Relaxed structures from a DFT study of gaseous GeH2(NMe2)2; name: bis(dimethylamino)germane

They can include metastable forms and fragments. An ion may have rearranged or come apart. Learned potentials proposed many of the starting structures.

The neutral form of GeH2(NMe2)2 (4 C, 1 Ge, 14 H and 2 N atoms, singlet), relaxed in ωB97X-D3(BJ):
21
pbc="F F F"
Ge -0.283 1.023 -0.051
H -1.696 1.527 -0.429
H 0.66 2.213 0.243
C -0.103 0.601 2.74
N -0.209 -0.032 1.441
C -1.022 -1.234 1.448
H -1.085 0.906 3.16
H 0.364 -0.089 3.467
H 0.533 1.499 2.68
H -1.055 -1.67 0.438
H -2.065 -1.048 1.78
H -0.587 -1.989 2.128
C 1.546 -0.664 -1.353
N 0.232 -0.053 -1.437
C -0.148 0.315 -2.787
H 1.576 -1.594 -1.95
H 2.355 -0.003 -1.726
H 1.77 -0.927 -0.308
H 0.55 1.039 -3.256
H -0.177 -0.581 -3.435
H -1.155 0.762 -2.794

The cation of GeH2(NMe2)2 (4 C, 1 Ge, 14 H and 2 N atoms, charge +1, doublet), relaxed in ωB97X-D3(BJ):
21
pbc="F F F"
Ge 0.36 1.242 0.027
H -0.731 2.304 -0.069
H 1.669 1.602 0.722
C -0.656 0.628 2.778
N -0.448 0.097 1.457
C -0.85 -1.26 1.206
H -1.698 0.452 3.098
H 0.001 0.093 3.489
H -0.427 1.702 2.811
H -0.494 -1.586 0.221
H -1.955 -1.315 1.234
H -0.471 -1.923 2.003
C 1.753 -0.529 -1.691
N 0.539 0.233 -1.415
C -0.5 0.133 -2.435
H 1.543 -1.612 -1.739
H 2.192 -0.224 -2.656
H 2.508 -0.361 -0.909
H -0.112 0.45 -3.417
H -0.867 -0.904 -2.53
H -1.356 0.778 -2.186
